Relaxed structures: amorphous Ge8S83Se9

A learned potential made each cell by melting and quenching, and DFT then relaxed it at 0 K.

A cell of the glass, with its volume free (Ge8S83Se9), relaxed in r2SCAN+rVV10:
100
Lattice="13.9512 0 0 0 13.9512 0 0 0 13.9512" pbc="T T T"
S 11.445 0.533 0.342
S 13.207 11.153 0.307
Se 4.105 11.73 0.49
S 1.764 13.846 0.573
S 1.243 6.301 0.826
S 6.951 8.384 0.802
Ge 8.068 6.43 0.997
S 6.171 12.398 0.974
S 6.452 4.862 1.095
Se 12.97 1.894 1.328
S 12.212 8.23 1.418
S 4.44 2.372 1.516
S 11.776 10.253 1.482
Se 9.778 0.565 1.714
S 3.392 10.349 2.049
Ge 2.9 0.911 2.224
S 5.892 8.057 2.545
S 9.175 6.573 2.954
S 6.319 4.557 3.123
S 10.381 13.039 3.326
Se 12.645 7.747 3.512
S 0.473 12.237 3.463
Se 7.091 1.183 3.635
S 1.561 2.128 3.601
S 7.851 3.327 3.563
S 4.038 13.502 3.596
S 0.842 8.419 3.71
Ge 2.674 11.742 3.679
S 8.6 10.098 3.848
Ge 7.724 8.015 3.851
S 6.917 11.255 3.98
S 2.112 6.921 4.176
S 3.154 2.978 4.609
S 10.775 2.509 4.653
Ge 10.03 0.425 5.069
S 13.875 12.696 5.402
S 7.84 0.581 5.599
S 4.626 9.775 5.77
S 11.121 10.809 5.845
S 2.887 10.869 5.769
S 6.187 11.109 5.899
S 13.11 4.93 5.998
S 3.704 1.71 6.143
S 7.422 7.629 6.054
S 2.467 7.305 6.219
S 7.798 5.626 6.305
S 13.173 10.998 6.281
S 6.061 4.554 6.46
S 11.368 5.931 6.495
S 10.152 3.025 6.551
S 12.169 7.783 6.775
S 11.039 13.902 7.043
S 2.431 5.585 7.297
Se 0.693 1.555 7.588
S 11.425 1.918 7.683
S 10.174 10.394 7.652
S 2.788 2.355 7.837
Ge 0.245 5.478 7.894
S 8.649 11.716 7.944
Se 3.851 12.941 8.331
S 5.804 4.105 8.478
S 13.273 7.463 8.489
S 2.283 9.323 8.779
S 7.126 2.649 8.883
S 6.19 7.65 9.157
S 9.042 13.292 9.302
S 13.892 0.598 9.438
S 0.159 12.513 9.498
S 8.808 3.764 9.579
S 13.636 4.07 9.557
S 8.174 7.751 9.554
Ge 3.119 11.175 9.731
S 4.497 0.079 10.171
S 8.563 9.553 10.5
S 1.827 8.416 10.577
S 7.567 13.251 10.712
S 5.254 6.79 10.778
S 9.653 2.524 10.923
S 12.962 5.44 11.022
S 4.79 10.443 11.031
S 1.476 12.048 11.02
S 2.911 1.027 11.114
S 3.257 3.002 11.063
S 12.335 10.128 11.176
Ge 3.897 8.444 11.473
S 11.476 8.504 12.034
S 5.077 3.221 12.175
Se 9.366 9.1 12.482
S 12.201 11.664 12.566
S 8.406 13.011 12.62
S 13.368 4.46 12.74
S 8.705 2.8 12.759
S 9.521 5.94 13.302
S 1.365 4.842 13.363
Se 5.264 1.584 13.541
S 3.662 8.071 13.667
S 7.585 11.485 13.691
S 9.954 3.99 13.839
S 0.664 1.52 13.906
S 1.596 8.097 13.878

A cell of the glass, with its volume free (Ge8S83Se9), relaxed in r2SCAN+rVV10:
100
Lattice="14.015 0 0 0 14.015 0 0 0 14.015" pbc="T T T"
S 7.63 12.291 0.131
S 0.511 5.756 0.187
Se 3.986 12.725 0.156
S 6.874 5.55 0.296
S 8.932 8.187 0.322
S 0.842 0.09 0.604
S 10.73 0.73 0.579
Ge 8.338 3.838 0.569
S 2.786 9.072 0.749
Se 13.262 9.406 0.699
S 12.752 11.521 0.976
S 2.389 3.171 1.062
S 7.196 2.012 1.237
S 11.628 6.685 1.458
S 7.783 6.952 1.484
S 11.544 4.642 1.558
S 2.486 13.496 1.642
Ge 8.898 0.738 1.915
S 4.308 8.355 1.916
S 8.145 12.635 2.117
S 3.985 3.008 2.247
Ge 1.082 9.041 2.205
Se 5.719 10.022 2.214
S 9.725 4.161 2.344
S 1.081 6.997 3.17
S 4.713 11.505 3.499
S 5.017 5.644 3.811
S 9.702 1.328 3.944
S 6.931 4.863 3.898
S 1.268 10.533 3.872
S 3.756 4.066 4.049
S 11.843 12.882 4.031
Se 1.416 1.284 4.267
S 4.798 0.614 4.434
S 8.216 9.171 4.371
S 10.002 13.482 4.76
S 10.069 6.457 4.921
S 13.861 9.692 5.099
S 3.068 0.023 5.253
Ge 0.826 7.676 5.278
Ge 7.896 6.13 5.506
S 9.792 9.699 5.499
S 4.72 10.926 5.467
S 13.207 13.025 5.539
S 5.698 1.966 5.718
Se 6.74 8.197 5.742
S 13.9 0.934 5.781
S 0.051 4.44 5.861
S 2.902 7.637 6.117
S 10.433 7.853 6.348
S 13.47 6.307 6.436
S 6.466 11.5 6.398
S 7.156 0.814 6.6
S 1.519 3.794 7.166
S 7.917 5.14 7.526
S 4.624 4.807 7.68
Se 6.12 13.242 7.717
S 10.65 12.145 7.827
S 9.691 2.427 8.044
S 11.115 3.941 8
S 6.2 5.92 8.32
Ge 2.554 8.172 8.256
S 1.111 12.368 8.27
S 0.486 8.95 8.537
S 4.206 9.641 8.554
S 11.641 13.76 8.63
Se 4.534 2.903 8.826
S 0.727 3.83 9.056
S 2.166 13.846 9.207
S 10.233 1.025 9.413
S 13.717 2.077 9.405
S 10.149 10.971 9.434
S 2.746 6.426 9.678
Ge 0.794 10.755 9.82
S 11.314 4.706 9.894
S 11.651 9.667 9.881
S 7.196 10.825 9.964
S 0.921 0.834 10.486
S 9.726 5.829 10.521
Ge 4.139 10.147 10.719
S 3.719 3.393 10.837
S 5.628 11.819 10.88
S 12.937 10.719 11.084
S 8.372 4.417 11.212
S 13.806 6.972 11.157
S 6.557 7.933 11.205
S 1.781 7.289 11.289
S 7.843 9.505 11.406
S 2.208 10.882 11.533
S 5.588 1.04 12.051
S 4.811 8.523 12.146
S 5.212 3.06 12.203
S 3.855 0.016 12.406
Se 13.457 5.127 12.387
S 9.352 3.319 12.617
S 9.988 13.981 12.807
S 9.432 12.058 13.198
S 13.897 12.599 13.643
S 10.571 7.101 13.741
Se 2.579 5.09 13.907

A cell of the glass, with its volume free (Ge8S83Se9), relaxed in r2SCAN+rVV10:
100
Lattice="14.0144 0 0 0 14.0144 0 0 0 14.0144" pbc="T T T"
S 7.173 1.07 0.034
S 1.151 1.939 0.124
Ge 2.195 3.975 0.2
S 2.953 13.296 0.152
S 8.933 7.375 0.424
Ge 4.771 5.21 0.879
S 5.129 7.431 0.933
S 10.112 5.752 0.97
S 0.661 9.956 1.08
S 3.961 11.896 1.069
S 6.159 12.189 1.231
S 13.287 8.556 1.4
S 2.088 0.799 1.504
S 5.881 1.352 1.508
S 6.82 4.56 1.459
Ge 7.153 6.754 1.623
S 12.145 12.533 1.724
S 10.25 13.295 1.954
S 10.47 1.317 2.124
S 3.112 4.431 2.179
S 11.255 5.995 2.655
Se 10.185 9.488 2.834
S 6.834 0.768 3.276
Se 0.131 3.142 3.338
S 8.097 9.319 3.474
S 7.65 7.328 3.738
S 1.119 7.363 3.791
S 13.089 1.373 4.101
S 11.058 1.66 4.057
S 10.35 4.89 4.169
S 3.653 13.914 4.181
Se 7.583 2.589 4.272
S 4.388 7.185 4.524
S 4.568 12.095 4.458
S 2.64 8.205 4.883
S 13.898 6.316 5.036
Se 11.265 9.176 4.957
S 12.925 10.597 5.121
S 1.83 13.791 5.092
Se 0.765 4.304 5.297
S 12.24 12.501 5.452
Se 4.363 3.864 5.628
S 9.876 6.047 5.812
S 8.602 11.957 5.868
S 6.266 2.829 6.032
S 4.773 6.014 6.158
S 5.319 12.175 6.358
S 7.067 13.225 6.397
S 6.915 8.936 6.763
Se 1.9 1.063 6.907
S 11.469 5.707 7.106
S 11.453 12.718 7.333
S 9.279 1.73 7.538
S 11.213 2.415 7.522
Ge 8.457 10.397 7.507
S 0.346 8.522 7.954
S 10.238 9.088 7.989
S 1.807 5.228 8.227
S 11.009 4.259 8.455
S 6.851 7.91 8.535
Se 1.074 10.519 8.513
S 2.208 13.766 8.618
S 12.959 13.177 8.657
S 0.64 3.713 8.937
S 9.074 0.37 9.052
Se 4.914 2.927 9.079
S 7.656 4.756 9.139
S 4.089 10.252 9.091
S 4.283 13.765 9.078
S 5.63 5.017 9.259
S 7.64 11.293 9.404
Ge 1.086 7.012 9.456
Ge 6.158 9.659 9.741
S 13.453 11.501 9.691
S 10.612 9.31 9.991
S 13.261 6.49 10.588
S 2.911 7.136 10.737
S 8.929 1.344 10.856
S 1.263 3.366 10.866
S 5.77 2.149 10.993
Ge 3.55 9.246 10.996
S 4.265 13.391 11.034
S 8.267 5.123 11.131
S 9.854 6.327 11.073
S 9.241 8.372 11.144
S 12.197 1.915 11.244
S 5.648 9.101 11.839
S 10.644 0.82 11.886
S 4.228 1.293 11.943
Ge 13.827 4.761 11.89
S 2.121 10.434 12.233
S 11.883 3.71 12.307
S 12.725 9.844 12.417
S 11.616 11.596 12.631
S 4.008 4.414 12.959
S 12.034 8.449 13.645
S 6.892 12.914 13.586
S 0.594 5.496 13.847
S 12.703 12.877 13.792
S 2.225 9.236 13.958

A cell of the glass, with its volume free (Ge8S83Se9), relaxed in r2SCAN+rVV10:
100
Lattice="13.944 0 0 0 13.944 0 0 0 13.944" pbc="T T T"
S 13.275 4.107 0.405
Se 3.569 5.975 0.412
S 10.598 11.531 0.436
S 6.759 4.859 0.733
S 3.876 9.604 0.784
S 2.97 3.911 0.885
S 8.719 5.217 1.175
S 11.756 7.4 1.398
S 12.806 9.178 1.443
S 3.173 13.275 1.446
S 6.643 11.82 1.537
S 9.774 0.839 1.74
Se 6.143 1.564 1.892
S 6.676 8.027 2.022
S 11.555 10.648 2.09
S 10.518 2.648 2.32
Se 8.668 8.974 2.305
Se 2.353 9.077 2.272
Ge 5.251 13.359 2.346
S 9.11 4.047 2.822
Ge 7.653 10.879 3.308
S 0.74 5.239 3.422
Se 4.643 2.462 3.479
S 2.224 10.747 3.831
S 4.057 6.919 4.014
S 9.423 12.087 4.012
Ge 6.052 8.029 4.159
S 0.458 7.046 4.315
S 12.837 1.301 4.437
S 4.808 13.287 4.573
S 12.377 7.282 4.688
Se 8.581 0.028 4.782
S 6.24 10.155 4.896
Se 1.196 3.775 5.029
S 6.402 4.961 4.952
S 5.413 1.234 5.124
S 1.558 13.601 5.319
S 4.463 5.441 5.394
S 13.119 3.003 5.529
S 7.322 6.736 5.497
S 1.819 9.871 5.625
S 13.459 13.685 5.608
S 9.674 3.471 5.931
S 12.095 7.354 6.707
S 9.618 13.835 6.787
S 3.356 10.097 6.982
S 2.523 0.003 7.121
S 4.466 8.378 7.123
S 9.784 5.111 7.161
S 3.096 1.902 7.332
S 12.714 10.791 7.405
Ge 9.272 1.954 7.539
S 11.775 5.498 7.531
S 9.456 10.34 7.479
S 6.226 12.483 7.634
S 7.161 2.151 8.25
S 1.353 6.549 8.315
S 10.931 11.275 8.406
S 4.814 5.244 8.558
S 9.044 8.487 8.607
Ge 3.517 7.085 8.721
Se 1.462 2.851 8.784
S 13.842 9.866 8.855
Ge 6.918 0.099 9.1
S 0.277 1.157 9.213
S 10.771 2.24 9.193
S 5.796 11.293 9.266
S 1.401 11.092 9.387
S 10.686 8.225 9.684
S 7.914 5.418 9.869
S 0.337 6.838 10.08
S 4.312 12.372 10.137
S 8.722 13.218 10.238
S 4.477 4.499 10.45
S 5.223 0.273 10.57
S 1.491 0.15 10.675
S 3.591 8.174 10.687
S 9.59 2.741 10.789
S 13.668 5.021 10.825
S 9.551 4.78 10.938
S 5.638 8.368 10.865
S 0.625 12.328 10.952
Ge 6.332 5.248 11.471
S 10.453 9.303 11.462
S 7.957 12.636 12.044
S 12.997 1.482 12.396
S 6.167 7.254 12.501
Ge 0.831 4.759 12.8
S 9.764 7.882 12.752
S 2.522 3.243 12.939
S 6.642 3.651 13.016
S 7.676 0.458 13.064
S 11.983 3.096 13.106
S 12.105 12.063 13.144
S 2.876 10.747 13.339
S 11.447 6.878 13.392
S 3.686 12.635 13.505
S 9.525 1.106 13.615
S 1.584 6.703 13.647
Se 13.25 13.817 13.916

A cell of the glass, with its volume free (Ge8S83Se9), relaxed in r2SCAN+rVV10:
100
Lattice="13.9752 0 0 0 13.9752 0 0 0 13.9752" pbc="T T T"
S 6.304 11.037 0.276
S 6.042 1.064 0.453
S 9.586 2.07 0.847
Ge 7.426 2.802 0.751
S 9.159 7.095 1.11
S 10.564 5.681 1.212
S 0.43 8.835 1.343
Se 8.163 11.531 1.369
S 0.116 0.126 1.604
S 0.755 4.505 1.685
S 3.404 7.546 1.724
S 2.381 9.297 1.828
S 0.202 12.057 1.999
S 1.945 0.809 2.126
S 10.034 8.682 2.258
S 2.559 4.329 2.68
S 13.363 3.481 2.797
S 6.196 5.392 2.795
S 8.488 9.832 2.822
S 6.912 3.45 2.865
S 12.286 11.663 2.86
S 10.365 4.614 3.01
S 4.019 12.276 2.974
Ge 2.675 6.417 3.558
S 5.271 10.773 3.696
S 12.173 4.813 3.883
S 7.502 6.515 3.914
S 9.71 0.291 3.96
S 1.906 1.426 4.108
S 12.4 10.11 4.136
S 11.59 0.998 4.262
S 0.668 7.1 4.27
S 1.77 10.302 4.797
Ge 2.869 12.228 4.909
S 5.018 1.227 5.017
S 1.246 13.768 5.125
Se 4.7 3.388 5.257
S 6.064 11.748 5.285
S 9.714 12.683 5.304
S 3.722 6.613 5.553
Se 7.197 6.006 6.022
S 12.448 10.707 6.111
S 6.647 0.981 6.228
S 11.418 1.73 6.195
Se 8.719 4.122 6.234
S 0.703 3.667 6.305
Ge 1.618 6.941 6.295
S 8.666 9.72 6.502
S 4.414 11.968 6.543
Ge 0.63 10.375 6.688
S 9.89 8.162 6.867
Ge 10.455 13.87 7.098
S 2.004 2.227 7.464
S 5.306 3.536 7.479
S 0.625 5.273 7.471
S 1.162 8.515 7.819
S 5.585 1.59 7.905
S 13.633 13.429 8.087
S 9.488 4.096 8.245
S 11.467 4.801 8.197
S 8.801 0.635 8.447
Se 7.399 9.808 8.407
S 0.89 11.848 8.414
Se 11.177 8.752 8.586
S 6.872 11.892 8.626
S 11.717 12.822 8.642
S 2.6 3.156 9.065
S 8.397 12.959 9.592
S 10.076 7.639 10.145
Ge 11.487 5.899 10.162
S 5.324 6.561 10.25
S 0.943 2.861 10.429
S 13.583 6.686 10.472
S 3.632 13.765 10.544
S 5.45 4.568 10.774
S 4.86 1.295 11.184
Se 11.89 1.467 11.209
S 12.428 11.698 11.348
S 7.324 4.241 11.512
S 1.298 9.551 11.593
S 10.371 11.106 11.55
S 9.804 1.01 11.735
S 2.076 13.534 11.842
S 10.723 4.652 11.871
S 4.887 7.537 11.998
S 1.769 3.292 12.206
S 12.216 3.357 12.348
S 1.919 5.376 12.314
S 3.054 10.385 12.333
Se 6.519 0.422 12.354
S 0.065 6.186 12.444
S 6.8 10.205 12.449
S 6.712 8.165 12.736
S 11.967 8.443 13.029
S 13.142 11.877 13.223
Ge 13.819 9.696 13.316
S 2.714 12.152 13.261
Se 10.457 10.013 13.428
S 7.196 4.706 13.526
S 9.693 0.37 13.678

A cell of the glass, with its volume free (Ge8S83Se9), relaxed in r2SCAN+rVV10:
100
Lattice="13.9925 0 0 0 13.9925 0 0 0 13.9925" pbc="T T T"
S 7.455 0.641 0.051
S 10.242 2.897 0.251
Se 9.836 5.089 0.53
S 1.105 10.196 0.822
Ge 12.719 12.51 0.78
S 7.482 12.726 0.76
S 3.018 6.216 1.09
Ge 5.486 8.207 1.14
Ge 5.867 4.81 1.25
S 9.903 9.974 1.204
S 13.073 10.314 1.198
S 6.108 1.573 1.308
S 0.585 13.651 1.289
S 4.041 12.477 1.735
S 6.92 6.671 1.864
S 3.451 8.026 2.001
S 6.368 10.098 1.982
Ge 1.86 11.96 2.018
Ge 9.33 12.051 1.966
S 11.085 13.441 1.996
S 7.061 3.16 2.212
S 3.838 4.711 2.215
S 13.768 2.888 2.388
Se 9.787 5.159 2.896
S 0.141 6.133 3.007
S 4.877 11.046 2.99
S 0.927 4.307 3.381
S 10.985 6.947 3.433
S 13.223 1.633 3.91
S 2.951 1.501 3.985
S 8.549 11.839 4.109
S 1.81 11.939 4.248
Se 9.823 1.926 4.415
S 12.655 6.408 4.441
S 8.834 9.874 4.638
S 13.807 11.626 4.575
S 13.586 9.596 4.676
S 4.663 1.938 4.822
S 5.973 0.333 4.904
S 11.821 2.627 4.993
S 2.872 6.35 5.035
S 4.807 6.725 5.49
S 6.98 4.277 5.858
S 10.467 9.753 5.861
S 9.358 0.621 6.229
S 5.733 10.219 6.429
S 10.357 5.259 6.497
S 4.466 11.886 6.607
S 10.862 13.377 6.591
S 5.356 5.096 6.696
S 13.573 9.146 6.689
S 1.052 0.224 6.768
S 5.758 13.446 6.797
Se 8.35 5.847 6.866
Se 1.745 6.505 6.937
S 1.471 8.679 7.286
S 2.624 0.903 7.842
S 5.152 8.883 7.849
S 9.963 10.267 7.797
S 12.884 3.924 7.873
S 2.568 2.977 8.016
S 10.889 3.845 8.034
S 13.715 13.247 8.08
S 12.019 0.294 8.197
S 9.166 8.6 8.68
S 7.764 2.047 8.86
S 13.552 5.34 9.25
S 10.651 7.288 9.283
S 8.556 12.882 9.421
S 2.515 11.571 9.461
S 9.23 0.805 9.619
S 5.822 9.638 9.67
S 2.759 3.451 9.997
S 5.51 13.132 10.078
S 7.152 6.271 10.288
S 3.756 6.797 10.413
S 6.989 2.863 10.56
Ge 3.848 10.139 10.594
Ge 0.681 4.034 10.677
S 13.7 2.011 10.928
S 4.616 0.566 11.003
Se 8.33 4.588 11.028
S 7.333 12.542 11.013
S 2.657 8.305 11.2
S 1.423 11.905 11.177
S 10.497 7.231 11.33
S 11.802 2.445 11.468
Ge 5.519 6.48 11.841
S 10.297 10.625 11.929
S 10.509 12.674 12.234
Se 12.325 7.868 12.428
S 2.825 12.729 12.426
S 1.062 5.316 12.471
S 4.225 11.233 12.577
S 12.488 12.945 12.569
S 5.772 8.424 12.923
Se 5.323 4.399 12.963
Se 13.039 5.801 13.278
S 8.999 9.962 13.355
S 12.084 2.503 13.58
